Relaxed structures from a DFT study of an adlayer of CH3O on Si-terminated CoSi2(111)

They can include metastable forms and reference structures, such as a clean host or a free molecule. Learned potentials proposed many of the starting structures, and made any amorphous part.

A slab (C10Co36H30O10Si72), relaxed in rev-vdW-DF2 with the first 54 atoms held:
158
Lattice="11.3475 0 0 -5.6737 9.8272 0 0 0 27.5" pbc="T T F"
Si 0 2.184 6
Si 3.783 2.184 6
Si 7.565 2.184 6
Si -1.891 5.46 6
Si 1.891 5.46 6
Si 5.674 5.46 6
Si -3.782 8.735 6
Si 0 8.735 6
Si 3.783 8.735 6
Co 1.891 1.092 6.772
Co 5.674 1.092 6.772
Co 9.456 1.092 6.772
Co 0 4.368 6.772
Co 3.783 4.368 6.772
Co 7.565 4.368 6.772
Co -1.891 7.643 6.772
Co 1.891 7.643 6.772
Co 5.674 7.643 6.772
Si 0 0 7.544
Si 3.783 0 7.544
Si 7.565 0 7.544
Si -1.891 3.276 7.544
Si 1.891 3.276 7.544
Si 5.674 3.276 7.544
Si -3.783 6.552 7.544
Si 0 6.552 7.544
Si 3.783 6.552 7.544
Si 1.891 1.092 9.088
Si 5.674 1.092 9.088
Si 9.456 1.092 9.088
Si 0 4.368 9.088
Si 3.783 4.368 9.088
Si 7.565 4.368 9.088
Si -1.891 7.643 9.088
Si 1.891 7.643 9.088
Si 5.674 7.643 9.088
Co 0 0 9.861
Co 3.783 0 9.861
Co 7.565 0 9.861
Co -1.891 3.276 9.861
Co 1.891 3.276 9.861
Co 5.674 3.276 9.861
Co -3.783 6.552 9.861
Co 0 6.552 9.861
Co 3.783 6.552 9.861
Si 0 2.184 10.633
Si 3.783 2.184 10.633
Si 7.565 2.184 10.633
Si -1.891 5.46 10.633
Si 1.891 5.46 10.633
Si 5.674 5.46 10.633
Si -3.782 8.735 10.633
Si 0 8.735 10.633
Si 3.783 8.735 10.633
Si 7.573 -0.001 12.132
Si 1.874 3.242 12.14
Si 5.668 3.245 12.136
Si -3.766 6.533 12.141
Si 3.775 6.531 12.13
Si 5.683 9.799 12.142
Si 9.455 3.264 12.152
Si -0.029 6.533 12.155
Si -1.909 9.797 12.151
Co -0.012 8.735 12.939
Co -0.015 2.143 13.035
Co 3.754 2.153 13.017
Co 7.539 2.16 13.024
Co 1.855 5.426 12.989
Co 5.66 5.426 13.001
Co 3.761 8.712 13
Co -1.907 5.464 13.069
Co -3.776 8.69 13.058
Si 7.571 4.342 13.54
Si 3.763 4.364 13.512
Si 1.866 7.631 13.496
Si 5.657 7.623 13.5
Si 1.889 1.064 13.581
Si 5.662 1.074 13.556
Si 9.441 1.08 13.551
Si -0.019 4.339 13.551
Si -1.833 7.657 13.684
Si 4.484 2.635 15.199
Si 2.591 5.843 15.24
Si 6.382 5.821 15.235
Si 0.634 9.089 15.233
Si 0.734 2.542 15.317
Si 8.228 2.523 15.347
Si -3.096 9.117 15.321
Si 4.47 9.111 15.284
Si -1.191 5.875 15.374
Co 10.176 1.472 15.637
Co 8.307 4.723 15.627
Co 0.709 4.756 15.603
Co 4.498 4.794 15.61
Co 2.576 8.044 15.562
Co 6.37 8.017 15.561
Co 2.68 1.476 15.692
Co 6.305 1.461 15.705
Co -1.234 8.012 15.924
Si 0.725 0.353 16.619
Si 8.239 0.351 16.6
Si -1.111 3.634 16.64
Si 2.617 3.699 16.589
Si 6.35 3.721 16.619
Si -3.228 6.859 16.623
Si 0.811 6.91 16.613
Si 4.485 6.979 16.589
Si 4.53 0.956 17.15
O -1.02 9.144 17.658
O 0.763 0.021 18.249
O 8.05 0.263 18.248
O 2.296 3.694 18.215
O -3.596 6.851 18.243
O 4.226 7.188 18.217
O -1.063 3.353 18.285
O 6.326 3.862 18.284
O 0.706 6.768 18.268
O 4.334 1.76 18.582
H 8.218 3.142 18.826
H -2.597 5.131 18.833
C -1.583 8.697 18.907
H -2.666 8.866 18.931
H 1.79 1.662 19.045
H 6.885 1.992 19.021
H -1.36 7.633 18.967
H 4.237 9.519 19.007
C 7.162 3.047 19.111
H 4.08 4.332 19.078
H -0.25 5.088 19.143
C 2.994 4.411 19.224
H 2.699 5.466 19.211
C 9.042 0.309 19.267
C 1.06 0.893 19.337
H 5.482 5.93 19.303
C -3.14 5.98 19.259
C 1.276 7.523 19.335
H 2.369 7.528 19.255
H 0.93 8.564 19.312
H 9.37 1.348 19.425
C -0.502 4.051 19.397
C 5.037 6.932 19.358
H 5.833 7.686 19.432
H 0.143 1.383 19.694
H 0.414 3.54 19.718
H -1.087 9.202 19.739
H 7.342 5.602 19.82
C 4.582 1.699 19.97
H -2.487 6.519 19.965
H 1.468 0.276 20.155
H 5.448 1.065 20.221
H 7.036 3.379 20.153
H -1.235 4.029 20.222
H 2.722 3.973 20.199
H 4.384 6.989 20.246
H 2.913 9.754 20.197
H 4.791 2.713 20.337
H 0.963 7.043 20.278
H 3.692 1.314 20.495

A slab (C10Co36H30O10Si72), relaxed in rev-vdW-DF2 with the first 54 atoms held:
158
Lattice="11.3475 0 0 -5.6737 9.8272 0 0 0 27.5" pbc="T T F"
Si 0 2.184 6
Si 3.783 2.184 6
Si 7.565 2.184 6
Si -1.891 5.46 6
Si 1.891 5.46 6
Si 5.674 5.46 6
Si -3.782 8.735 6
Si 0 8.735 6
Si 3.783 8.735 6
Co 1.891 1.092 6.772
Co 5.674 1.092 6.772
Co 9.456 1.092 6.772
Co 0 4.368 6.772
Co 3.783 4.368 6.772
Co 7.565 4.368 6.772
Co -1.891 7.643 6.772
Co 1.891 7.643 6.772
Co 5.674 7.643 6.772
Si 0 0 7.544
Si 3.783 0 7.544
Si 7.565 0 7.544
Si -1.891 3.276 7.544
Si 1.891 3.276 7.544
Si 5.674 3.276 7.544
Si -3.783 6.552 7.544
Si 0 6.552 7.544
Si 3.783 6.552 7.544
Si 1.891 1.092 9.088
Si 5.674 1.092 9.088
Si 9.456 1.092 9.088
Si 0 4.368 9.088
Si 3.783 4.368 9.088
Si 7.565 4.368 9.088
Si -1.891 7.643 9.088
Si 1.891 7.643 9.088
Si 5.674 7.643 9.088
Co 0 0 9.861
Co 3.783 0 9.861
Co 7.565 0 9.861
Co -1.891 3.276 9.861
Co 1.891 3.276 9.861
Co 5.674 3.276 9.861
Co -3.783 6.552 9.861
Co 0 6.552 9.861
Co 3.783 6.552 9.861
Si 0 2.184 10.633
Si 3.783 2.184 10.633
Si 7.565 2.184 10.633
Si -1.891 5.46 10.633
Si 1.891 5.46 10.633
Si 5.674 5.46 10.633
Si -3.782 8.735 10.633
Si 0 8.735 10.633
Si 3.783 8.735 10.633
Si 5.71 3.248 12.138
Si -1.873 3.263 12.148
Si 1.907 3.25 12.13
Si -3.742 6.547 12.146
Si 0.013 6.55 12.136
Si 3.806 6.549 12.126
Si -5.664 9.822 12.14
Si -1.862 9.798 12.15
Si 1.903 9.806 12.148
Co 0.031 2.164 13.031
Co 3.815 2.154 13
Co 7.591 2.153 13.031
Co 1.918 5.448 12.992
Co 5.715 5.441 12.981
Co -1.866 5.472 13.042
Co -3.762 8.735 12.992
Co 3.805 8.717 13.023
Co 0.006 8.71 13.067
Si 0.006 4.358 13.503
Si 3.802 4.364 13.465
Si 7.587 4.353 13.528
Si 1.9 7.643 13.538
Si 5.69 7.641 13.52
Si 1.901 1.079 13.556
Si 5.679 1.086 13.576
Si 9.467 1.084 13.563
Si -1.924 7.654 13.647
Si 3.065 2.635 15.166
Si 4.949 5.841 15.197
Si 1.16 5.873 15.217
Si -0.668 2.566 15.327
Si 6.848 2.558 15.337
Si -2.617 5.896 15.337
Si -4.476 9.124 15.274
Si 3.079 9.132 15.325
Si -0.708 9.169 15.306
Co 3.021 4.794 15.524
Co -0.749 4.785 15.553
Co 6.833 4.753 15.573
Co 4.951 8.039 15.605
Co 1.157 8.065 15.631
Co 1.231 1.49 15.693
Co 4.895 1.528 15.691
Co 8.74 1.5 15.656
Co -2.603 8.051 15.847
Si 10.649 0.379 16.627
Si 8.753 3.699 16.593
Si 1.158 3.763 16.611
Si 4.865 3.766 16.573
Si -0.631 6.899 16.632
Si 3.031 6.91 16.569
Si 6.71 6.877 16.588
Si 6.833 0.418 16.675
Si 3.068 0.971 17.078
O -2.429 9.161 17.613
O 8.862 3.503 18.238
O 0.848 3.877 18.227
O 4.791 4.009 18.217
O 6.789 6.488 18.202
O 3.048 6.63 18.204
O 10.686 0.158 18.285
O 6.733 0.311 18.345
O -0.769 6.674 18.263
O 2.874 1.746 18.541
H 6.749 4.305 18.825
C -3.062 8.774 18.85
H -2.986 7.692 18.92
H -4.115 9.084 18.85
H 8.062 1.785 19.025
H 6.122 2.646 19.036
C 5.874 3.708 19.091
H 2.692 4.327 19.111
H 1.96 8.148 19.096
H 0.72 1.429 19.205
H -0.957 2.039 19.153
H -2.685 5.333 19.229
C 2.912 7.623 19.211
H 3.728 8.355 19.151
C -0.339 1.142 19.278
C -2.193 4.357 19.34
C 5.982 6.841 19.319
H 5.649 7.885 19.255
H -0.257 8.437 19.268
C 7.575 0.863 19.364
C 1.634 4.194 19.366
H -1.109 4.503 19.416
H 5.103 6.185 19.356
C -0.42 7.364 19.449
H 4.554 1.099 19.622
H 8.351 0.146 19.653
C 3.619 1.672 19.745
H -2.534 9.234 19.689
H 1.251 5.125 19.808
H 0.492 6.928 19.877
H 3.863 2.688 20.073
H 1.52 3.384 20.106
H 5.566 3.953 20.12
H 6.946 1.07 20.245
H 8.776 3.856 20.249
H 6.588 6.706 20.231
H 2.943 7.119 20.192
H -1.233 7.228 20.181
H 10.81 0.686 20.262
H 3.003 1.201 20.532

A slab (C10Co36H30O10Si72), relaxed in rev-vdW-DF2 with the first 54 atoms held:
158
Lattice="11.3475 0 0 -5.6737 9.8272 0 0 0 27.5" pbc="T T F"
Si 0 2.184 6
Si 3.783 2.184 6
Si 7.565 2.184 6
Si -1.891 5.46 6
Si 1.891 5.46 6
Si 5.674 5.46 6
Si -3.782 8.735 6
Si 0 8.735 6
Si 3.783 8.735 6
Co 1.891 1.092 6.772
Co 5.674 1.092 6.772
Co 9.456 1.092 6.772
Co 0 4.368 6.772
Co 3.783 4.368 6.772
Co 7.565 4.368 6.772
Co -1.891 7.643 6.772
Co 1.891 7.643 6.772
Co 5.674 7.643 6.772
Si 0 0 7.544
Si 3.783 0 7.544
Si 7.565 0 7.544
Si -1.891 3.276 7.544
Si 1.891 3.276 7.544
Si 5.674 3.276 7.544
Si -3.783 6.552 7.544
Si 0 6.552 7.544
Si 3.783 6.552 7.544
Si 1.891 1.092 9.088
Si 5.674 1.092 9.088
Si 9.456 1.092 9.088
Si 0 4.368 9.088
Si 3.783 4.368 9.088
Si 7.565 4.368 9.088
Si -1.891 7.643 9.088
Si 1.891 7.643 9.088
Si 5.674 7.643 9.088
Co 0 0 9.861
Co 3.783 0 9.861
Co 7.565 0 9.861
Co -1.891 3.276 9.861
Co 1.891 3.276 9.861
Co 5.674 3.276 9.861
Co -3.783 6.552 9.861
Co 0 6.552 9.861
Co 3.783 6.552 9.861
Si 0 2.184 10.633
Si 3.783 2.184 10.633
Si 7.565 2.184 10.633
Si -1.891 5.46 10.633
Si 1.891 5.46 10.633
Si 5.674 5.46 10.633
Si -3.782 8.735 10.633
Si 0 8.735 10.633
Si 3.783 8.735 10.633
Si 1.873 3.256 12.134
Si 5.696 3.274 12.144
Si 0.014 6.54 12.126
Si -1.907 9.802 12.132
Si 1.899 9.818 12.149
Si 5.651 9.791 12.15
Si 9.427 3.248 12.161
Si 3.807 6.52 12.152
Si 7.537 6.51 12.161
Co -1.897 5.447 12.904
Co -0.04 2.148 13.002
Co 3.756 2.159 12.987
Co 1.869 5.427 13.002
Co -3.82 8.704 13
Co -0.032 8.707 13
Co 3.77 8.691 13.044
Co 7.549 2.196 13.071
Co 5.692 5.412 13.107
Si 1.867 1.088 13.525
Si 5.664 1.069 13.487
Si -0.031 4.353 13.519
Si 3.766 4.35 13.516
Si -1.915 7.609 13.506
Si 1.872 7.622 13.523
Si 9.437 1.062 13.576
Si 5.677 7.618 13.631
Si 7.656 4.392 13.745
Si 4.456 2.535 15.224
Si -1.347 5.757 15.226
Si -3.12 9.165 15.195
Si 0.676 2.554 15.274
Si 2.535 5.812 15.286
Si 0.63 9.051 15.287
Si 8.252 2.567 15.39
Si 6.35 5.821 15.393
Si 4.501 9.069 15.352
Co 6.386 1.429 15.546
Co 2.584 1.499 15.637
Co 4.449 4.735 15.603
Co 0.636 4.757 15.611
Co -1.285 7.976 15.619
Co 2.579 8.012 15.604
Co 10.155 1.454 15.654
Co 6.443 8.008 15.784
Co 8.187 4.667 16.045
Si 8.259 0.326 16.582
Si 4.485 0.393 16.559
Si 6.195 3.528 16.621
Si 2.578 3.68 16.627
Si 0.604 6.903 16.563
Si 0.724 0.395 16.651
Si -1.095 3.598 16.707
Si 4.411 6.893 16.654
Si -2.97 7.467 17.115
O -2.976 5.854 17.725
O 4.778 0.406 18.195
O 8.353 0.411 18.234
O 5.809 3.359 18.237
O 0.379 7.161 18.184
O 0.665 0.593 18.303
O 2.662 3.941 18.267
O 4.108 6.986 18.287
O -0.959 3.728 18.367
O -2.878 8.291 18.562
H 6.769 5.062 18.77
H 5.982 8.469 18.947
H 9.583 1.905 19.023
H 4.034 2.177 18.955
H 7.667 2.779 18.994
C 7.713 5.563 18.973
H 2.921 0.766 19.063
C 3.962 1.101 19.138
H 4.625 5.142 19.137
H 1.792 5.949 19.107
H 1.612 2.371 19.16
C 6.602 2.71 19.231
H 2.646 8.421 19.229
H 1.073 9.286 19.162
H 6.329 1.654 19.292
C 0.813 6.403 19.298
C 2.16 9.404 19.267
C -5.459 9.505 19.294
C -1.249 2.793 19.407
C 2.005 3.368 19.39
C 4.446 6.189 19.417
H 0.077 5.612 19.511
H 7.507 6.488 19.518
H 4.835 9.706 19.538
H 8.378 4.923 19.563
H -1.131 8.572 19.636
H 1.177 4.01 19.705
H -1.778 6.929 19.732
C -2.056 7.989 19.688
H -0.315 2.476 19.889
H 5.332 6.611 19.919
H 4.343 0.879 20.148
H 3.605 6.23 20.126
H 8.065 0.067 20.229
H 6.409 3.205 20.198
H -1.874 3.291 20.167
H 2.733 3.3 20.216
H 0.882 7.075 20.17
H -4.838 9.643 20.195
H -2.619 8.252 20.6

A slab (C11Co36H33O11Si72), relaxed in rev-vdW-DF2 with the first 54 atoms held:
163
Lattice="11.3475 0 0 -5.6737 9.8272 0 0 0 27.5" pbc="T T F"
Si 0 2.184 6
Si 3.783 2.184 6
Si 7.565 2.184 6
Si -1.891 5.46 6
Si 1.891 5.46 6
Si 5.674 5.46 6
Si -3.782 8.735 6
Si 0 8.735 6
Si 3.783 8.735 6
Co 1.891 1.092 6.772
Co 5.674 1.092 6.772
Co 9.456 1.092 6.772
Co 0 4.368 6.772
Co 3.783 4.368 6.772
Co 7.565 4.368 6.772
Co -1.891 7.643 6.772
Co 1.891 7.643 6.772
Co 5.674 7.643 6.772
Si 0 0 7.544
Si 3.783 0 7.544
Si 7.565 0 7.544
Si -1.891 3.276 7.544
Si 1.891 3.276 7.544
Si 5.674 3.276 7.544
Si -3.783 6.552 7.544
Si 0 6.552 7.544
Si 3.783 6.552 7.544
Si 1.891 1.092 9.088
Si 5.674 1.092 9.088
Si 9.456 1.092 9.088
Si 0 4.368 9.088
Si 3.783 4.368 9.088
Si 7.565 4.368 9.088
Si -1.891 7.643 9.088
Si 1.891 7.643 9.088
Si 5.674 7.643 9.088
Co 0 0 9.861
Co 3.783 0 9.861
Co 7.565 0 9.861
Co -1.891 3.276 9.861
Co 1.891 3.276 9.861
Co 5.674 3.276 9.861
Co -3.783 6.552 9.861
Co 0 6.552 9.861
Co 3.783 6.552 9.861
Si 0 2.184 10.633
Si 3.783 2.184 10.633
Si 7.565 2.184 10.633
Si -1.891 5.46 10.633
Si 1.891 5.46 10.633
Si 5.674 5.46 10.633
Si -3.782 8.735 10.633
Si 0 8.735 10.633
Si 3.783 8.735 10.633
Si 5.671 3.27 12.133
Si 3.769 6.511 12.144
Si 1.871 9.794 12.131
Si 0.018 0 12.158
Si 1.873 3.235 12.175
Si -1.861 3.253 12.162
Si -0.01 6.486 12.173
Si -3.741 6.58 12.157
Si -1.946 9.817 12.176
Co 3.775 2.213 12.926
Co 5.681 5.454 12.882
Co 7.531 2.139 12.972
Co 1.91 5.394 12.998
Co -0.057 8.682 12.963
Co 3.729 8.693 12.975
Co 0.01 2.141 13.114
Co -1.902 5.423 13.071
Co -3.814 8.766 13.13
Si 5.617 1.061 13.481
Si 9.431 1.062 13.511
Si 7.525 4.348 13.477
Si 1.848 7.597 13.531
Si 5.645 7.603 13.487
Si -1.918 7.628 13.638
Si 0.02 4.364 13.683
Si 3.87 4.38 13.704
Si 1.998 1.144 13.813
Si 8.127 2.496 15.22
Si 0.544 9.032 15.248
Si 4.32 9.025 15.219
Si 4.181 2.371 15.26
Si 5.983 5.604 15.255
Si 2.383 5.744 15.277
Si 0.536 2.488 15.391
Si -1.301 5.758 15.393
Si -3.271 9.075 15.453
Co 6.222 1.429 15.56
Co 10.014 1.382 15.643
Co 8.078 4.729 15.58
Co 6.207 7.851 15.612
Co 2.461 7.942 15.664
Co -1.343 7.973 15.791
Co 4.16 4.532 16.013
Co 0.581 4.634 15.963
Co 2.334 1.373 16.157
Si 8.082 0.331 16.531
Si 6.322 3.511 16.615
Si -1.45 3.574 16.621
Si -3.293 6.81 16.611
Si 0.375 0.114 16.697
Si 4.454 0.316 16.682
Si 0.605 6.92 16.671
Si 4.316 6.931 16.653
Si 1.628 3.978 17.822
O 3.269 4.487 17.841
O 1.948 2.288 17.995
O 7.77 0.563 18.152
O 6.731 3.697 18.21
O 0.087 0.011 18.334
O 4.592 0.721 18.298
O -1.707 3.661 18.265
O 4.574 6.857 18.302
O -3.388 7.02 18.254
O 0.662 7.082 18.341
H 4.371 2.947 18.682
H -0.442 2.112 18.883
C 4.085 3.982 18.902
H 4.967 4.619 18.939
H -1.321 7.359 18.902
H -0.734 5.679 19.027
H 2.407 0.671 19.145
C -1.328 2.665 19.21
H 2.707 6.634 19.223
C -0.462 6.733 19.16
H 2.075 8.632 19.23
H 3.658 9.492 19.172
C 2.569 9.61 19.235
C 2.103 1.7 19.297
H 6.606 1.938 19.3
H 9.207 1.945 19.33
O 1.064 4.319 19.329
H -2.991 5.244 19.268
H 5.805 8.022 19.319
C 6.752 3.012 19.442
C -3.563 6.173 19.379
C -5.144 9.03 19.42
H 0.042 9.205 19.416
C 4.828 0.013 19.5
H 6.718 5.93 19.504
C 3.762 6.806 19.468
H -4.053 8.94 19.458
H 1.157 1.74 19.847
H -1.711 9.212 19.773
H 2.881 2.2 19.881
H 7.721 3.196 19.923
H 3.545 4.035 19.856
H 3.862 7.743 20.03
H 5.976 3.409 20.123
H 4.134 6.01 20.126
H 7.994 0.308 20.175
H -1.127 3.163 20.171
H -0.177 6.911 20.209
H 4.983 0.752 20.303
H -3.216 6.726 20.27
H 5.844 9.503 20.35
C 1.281 4.545 20.693
H 1.851 5.473 20.867
H 1.817 3.706 21.172
H 0.304 4.652 21.196

A slab (C11Co36H33O11Si72), relaxed in rev-vdW-DF2 with the first 54 atoms held:
163
Lattice="11.3475 0 0 -5.6737 9.8272 0 0 0 27.5" pbc="T T F"
Si 0 2.184 6
Si 3.783 2.184 6
Si 7.565 2.184 6
Si -1.891 5.46 6
Si 1.891 5.46 6
Si 5.674 5.46 6
Si -3.782 8.735 6
Si 0 8.735 6
Si 3.783 8.735 6
Co 1.891 1.092 6.772
Co 5.674 1.092 6.772
Co 9.456 1.092 6.772
Co 0 4.368 6.772
Co 3.783 4.368 6.772
Co 7.565 4.368 6.772
Co -1.891 7.643 6.772
Co 1.891 7.643 6.772
Co 5.674 7.643 6.772
Si 0 0 7.544
Si 3.783 0 7.544
Si 7.565 0 7.544
Si -1.891 3.276 7.544
Si 1.891 3.276 7.544
Si 5.674 3.276 7.544
Si -3.783 6.552 7.544
Si 0 6.552 7.544
Si 3.783 6.552 7.544
Si 1.891 1.092 9.088
Si 5.674 1.092 9.088
Si 9.456 1.092 9.088
Si 0 4.368 9.088
Si 3.783 4.368 9.088
Si 7.565 4.368 9.088
Si -1.891 7.643 9.088
Si 1.891 7.643 9.088
Si 5.674 7.643 9.088
Co 0 0 9.861
Co 3.783 0 9.861
Co 7.565 0 9.861
Co -1.891 3.276 9.861
Co 1.891 3.276 9.861
Co 5.674 3.276 9.861
Co -3.783 6.552 9.861
Co 0 6.552 9.861
Co 3.783 6.552 9.861
Si 0 2.184 10.633
Si 3.783 2.184 10.633
Si 7.565 2.184 10.633
Si -1.891 5.46 10.633
Si 1.891 5.46 10.633
Si 5.674 5.46 10.633
Si -3.782 8.735 10.633
Si 0 8.735 10.633
Si 3.783 8.735 10.633
Si 0.013 0.001 12.146
Si 5.676 3.265 12.138
Si 3.766 6.502 12.142
Si 1.858 9.798 12.133
Si 1.881 3.229 12.175
Si -1.864 3.253 12.159
Si -0.01 6.49 12.172
Si -3.741 6.579 12.152
Si -1.938 9.825 12.179
Co 3.787 2.212 12.942
Co 5.683 5.454 12.88
Co 7.533 2.14 12.981
Co 1.907 5.385 13.007
Co -0.064 8.69 12.976
Co 3.719 8.688 12.958
Co 0.006 2.136 13.104
Co -1.901 5.424 13.066
Co -3.818 8.773 13.113
Si 5.63 1.068 13.54
Si 9.428 1.057 13.494
Si 7.53 4.35 13.484
Si 1.841 7.596 13.515
Si 5.641 7.609 13.461
Si -1.928 7.628 13.623
Si 0.012 4.356 13.67
Si 3.876 4.375 13.703
Si 1.997 1.148 13.794
Si 8.131 2.504 15.239
Si 6.02 5.639 15.237
Si 4.315 9.044 15.193
Si 4.239 2.377 15.286
Si 2.408 5.742 15.27
Si 0.556 9.027 15.269
Si 0.547 2.486 15.379
Si -1.29 5.753 15.395
Si -3.249 9.104 15.434
Co 10.019 1.396 15.611
Co 8.095 4.739 15.588
Co 2.468 7.934 15.628
Co 6.222 7.902 15.566
Co 6.261 1.399 15.662
Co -1.345 7.972 15.763
Co 0.603 4.634 15.937
Co 4.197 4.551 16.005
Co 2.363 1.401 16.131
Si 8.155 0.302 16.59
Si 6.297 3.536 16.574
Si -1.423 3.555 16.641
Si -3.311 6.845 16.596
Si 0.611 6.912 16.63
Si 4.346 6.951 16.579
Si 0.383 0.146 16.679
Si 4.452 0.297 16.723
Si 1.691 4.04 17.789
O 1.998 2.353 17.942
O 3.325 4.565 17.87
O 8.39 0.245 18.244
O 6.569 3.849 18.178
O 4.604 6.912 18.22
O -3.518 7.124 18.23
O 0.133 0.185 18.308
O -1.768 3.596 18.272
O 0.6 7.022 18.301
O 4.581 0.552 18.381
H -1.421 7.18 18.712
H -0.763 5.532 18.863
H 4.373 3.157 18.957
C -0.557 6.596 19.027
H 2.69 6.677 19.041
H 2.279 0.695 19.07
H 9.673 1.685 19.111
H 7.64 2.325 19.056
C 4.049 4.196 19.056
H 4.914 4.851 19.136
H 6.583 0.543 19.215
C 2.121 1.751 19.235
H -3.046 5.339 19.208
H 5.893 8.161 19.236
C -1.381 2.718 19.331
C 6.846 3.032 19.291
O 1.105 4.363 19.29
C 3.664 7.128 19.267
H 1.533 8.706 19.276
H -2.243 8.911 19.338
C 1.812 9.766 19.3
C -3.614 6.267 19.36
H 3.531 8.2 19.417
H -0.303 2.766 19.483
H 6.677 6.017 19.544
C 5.895 9.223 19.479
C -1.37 9.56 19.509
H 5.955 2.473 19.618
H -0.506 8.933 19.747
H 1.202 1.889 19.815
H 2.969 2.163 19.791
H 3.411 4.312 19.937
H -4.538 9.454 20.047
H 7.172 3.681 20.121
H -0.367 6.768 20.099
H 5.033 9.476 20.118
H 9.469 3.072 20.248
H 4.077 6.691 20.191
H -3.216 6.812 20.234
H 7.994 0.171 20.253
H 4.104 0.388 20.372
C 1.224 4.621 20.66
H 1.712 5.594 20.846
H 0.215 4.653 21.105
H 1.799 3.832 21.178

A slab (C11Co36H33O11Si72), relaxed in rev-vdW-DF2 with the first 54 atoms held:
163
Lattice="11.3475 0 0 -5.6737 9.8272 0 0 0 27.5" pbc="T T F"
Si 0 2.184 6
Si 3.783 2.184 6
Si 7.565 2.184 6
Si -1.891 5.46 6
Si 1.891 5.46 6
Si 5.674 5.46 6
Si -3.782 8.735 6
Si 0 8.735 6
Si 3.783 8.735 6
Co 1.891 1.092 6.772
Co 5.674 1.092 6.772
Co 9.456 1.092 6.772
Co 0 4.368 6.772
Co 3.783 4.368 6.772
Co 7.565 4.368 6.772
Co -1.891 7.643 6.772
Co 1.891 7.643 6.772
Co 5.674 7.643 6.772
Si 0 0 7.544
Si 3.783 0 7.544
Si 7.565 0 7.544
Si -1.891 3.276 7.544
Si 1.891 3.276 7.544
Si 5.674 3.276 7.544
Si -3.783 6.552 7.544
Si 0 6.552 7.544
Si 3.783 6.552 7.544
Si 1.891 1.092 9.088
Si 5.674 1.092 9.088
Si 9.456 1.092 9.088
Si 0 4.368 9.088
Si 3.783 4.368 9.088
Si 7.565 4.368 9.088
Si -1.891 7.643 9.088
Si 1.891 7.643 9.088
Si 5.674 7.643 9.088
Co 0 0 9.861
Co 3.783 0 9.861
Co 7.565 0 9.861
Co -1.891 3.276 9.861
Co 1.891 3.276 9.861
Co 5.674 3.276 9.861
Co -3.783 6.552 9.861
Co 0 6.552 9.861
Co 3.783 6.552 9.861
Si 0 2.184 10.633
Si 3.783 2.184 10.633
Si 7.565 2.184 10.633
Si -1.891 5.46 10.633
Si 1.891 5.46 10.633
Si 5.674 5.46 10.633
Si -3.782 8.735 10.633
Si 0 8.735 10.633
Si 3.783 8.735 10.633
Si 5.649 3.25 12.141
Si 9.461 3.26 12.142
Si 3.771 6.516 12.143
Si -3.751 6.554 12.138
Si -5.667 9.824 12.147
Si 1.886 9.801 12.131
Si 1.889 3.259 12.16
Si -0.002 6.495 12.161
Si -1.918 9.822 12.16
Co 5.663 5.437 12.874
Co 3.757 2.209 13.04
Co 7.532 2.151 12.986
Co -0.038 8.69 12.986
Co 3.765 8.705 13.002
Co -0.02 2.178 13.057
Co -1.904 5.425 13.053
Co 1.915 5.409 13.054
Co -3.805 8.723 13.062
Si 5.64 1.067 13.514
Si 9.434 1.076 13.509
Si 7.523 4.36 13.479
Si 1.877 7.62 13.512
Si 5.665 7.586 13.498
Si 1.893 1.089 13.614
Si 0.009 4.371 13.646
Si -1.911 7.622 13.589
Si 3.871 4.392 13.734
Si 8.218 2.594 15.228
Si 5.971 5.601 15.228
Si 0.678 9.09 15.23
Si 4.51 9.097 15.22
Si 4.427 2.465 15.338
Si -1.254 5.807 15.345
Si 2.496 5.826 15.3
Si 0.64 2.583 15.352
Si -3.152 9.086 15.375
Co 6.377 1.455 15.566
Co 10.102 1.48 15.597
Co 8.096 4.831 15.576
Co 6.369 7.822 15.607
Co 2.64 8.024 15.573
Co 2.501 1.429 15.747
Co -1.21 8.017 15.688
Co 0.651 4.745 15.915
Co 4.171 4.555 16.073
Si 8.228 0.362 16.544
Si 0.567 0.319 16.566
Si 4.519 0.346 16.645
Si 6.411 3.555 16.626
Si -1.337 3.659 16.615
Si 0.735 7.018 16.58
Si -3.07 6.914 16.728
Si 4.433 6.987 16.657
O 3.165 4.421 17.858
Si 1.456 4.164 17.969
O 0.182 0.057 18.167
O 7.864 0.45 18.154
O 6.707 3.295 18.245
O 0.961 7.386 18.188
O 4.29 0.404 18.306
O -1.417 3.758 18.287
O -3.032 6.562 18.339
O 4.766 6.75 18.272
O 1.382 2.538 18.375
H 6.389 7.98 18.73
H -1.001 1.781 18.822
H 4.045 2.772 18.755
H -0.889 8.084 18.783
H -3.64 9.194 18.823
C 3.913 3.842 18.937
H -0.66 6.326 18.936
H 8.654 2.307 19.04
H 4.866 4.346 18.957
C -0.169 7.299 19.044
C -4.714 9.015 18.978
H 5.87 1.522 19.109
C 9.7 2.614 19.122
H 6.486 5.163 19.16
H 3.835 9.56 19.201
C 6.963 4.187 19.32
C 2.746 9.662 19.299
C 5.161 0.736 19.394
H 8.04 4.349 19.41
O 1.258 4.922 19.449
H 3.004 6.642 19.402
H 2.286 8.678 19.441
C 4.084 6.801 19.52
H 2.4 1.203 19.556
C 1.652 1.996 19.665
C -2.983 6.869 19.71
H 0.051 9.679 19.718
H 3.4 4.022 19.89
H -2.559 7.864 19.904
H 4.278 7.767 20.005
H -4.957 9.214 20.034
H 0.73 1.574 20.091
H 0.171 7.425 20.084
H 8.197 0.472 20.174
H 4.529 1.076 20.231
H -1.423 2.901 20.16
H 6.574 3.728 20.247
H 4.498 6.015 20.169
H -2.359 6.12 20.221
H 7.356 6.825 20.152
H -0.624 4.879 20.346
H 2.046 2.743 20.362
C 0.444 4.776 20.588
H 0.585 3.804 21.087
H 0.716 5.567 21.306
